Relaxed structures from a DFT study of gaseous ZrCl3(acac); name: (acetylacetonato)trichlorozirconium

They can include metastable forms and fragments. An ion may have rearranged or come apart. Learned potentials proposed many of the starting structures.

The neutral form of ZrCl3(acac) (5 C, 3 Cl, 7 H, 2 O and 1 Zr atoms, singlet), relaxed in ωB97X-D3(BJ):
18
pbc="F F F"
Zr -0.531 2.248 -0.915
Cl -2.353 2.01 -2.367
Cl 1.423 3.155 -1.84
Cl -1.264 4.138 0.3
C 0.869 -1.905 -1.86
C 0.395 -0.798 -0.963
O 0.152 0.316 -1.522
C 0.235 -1.002 0.425
C -0.202 0.011 1.27
C -0.374 -0.205 2.744
O -0.489 1.203 0.857
H 1.789 -1.578 -2.368
H 0.111 -2.076 -2.641
H 1.057 -2.838 -1.313
H 0.459 -1.982 0.845
H 0.259 0.515 3.286
H -1.418 0.015 3.016
H -0.118 -1.228 3.048

The cation of ZrCl3(acac) (5 C, 3 Cl, 7 H, 2 O and 1 Zr atoms, charge +1, doublet), relaxed in ωB97X-D3(BJ):
18
pbc="F F F"
Zr -0.553 2.411 -0.968
Cl -2.319 2.092 -2.401
Cl 1.393 3.145 -1.941
Cl -1.226 4.196 0.317
C 0.771 -1.953 -1.879
C 0.35 -0.793 -1.044
O 0.109 0.311 -1.545
C 0.219 -0.977 0.413
C -0.186 0.1 1.326
C -0.279 -0.191 2.783
O -0.448 1.236 0.89
H 1.741 -2.336 -1.523
H 0.843 -1.657 -2.933
H 0.039 -2.771 -1.766
H 0.436 -1.961 0.839
H -0.587 0.706 3.335
H -1.002 -1.008 2.948
H 0.697 -0.55 3.149

The anion of ZrCl3(acac) (5 C, 3 Cl, 7 H, 2 O and 1 Zr atoms, charge -1, doublet), relaxed in ωB97X-D3(BJ):
18
pbc="F F F"
Zr -0.754 -0.63 2.161
Cl -2.303 -2.483 2.032
Cl -2.195 0.592 3.758
Cl 1.08 -0.729 3.734
C -0.888 2.51 -0.853
C -0.458 1.178 -0.313
O -0.93 0.904 0.923
C 0.357 0.281 -1.004
C 0.766 -0.964 -0.517
C 1.645 -1.916 -1.274
O 0.377 -1.382 0.694
H -1.99 2.572 -0.905
H -0.478 2.685 -1.86
H -0.553 3.327 -0.189
H 0.7 0.575 -2
H 1.924 -1.51 -2.259
H 1.132 -2.883 -1.423
H 2.569 -2.127 -0.705
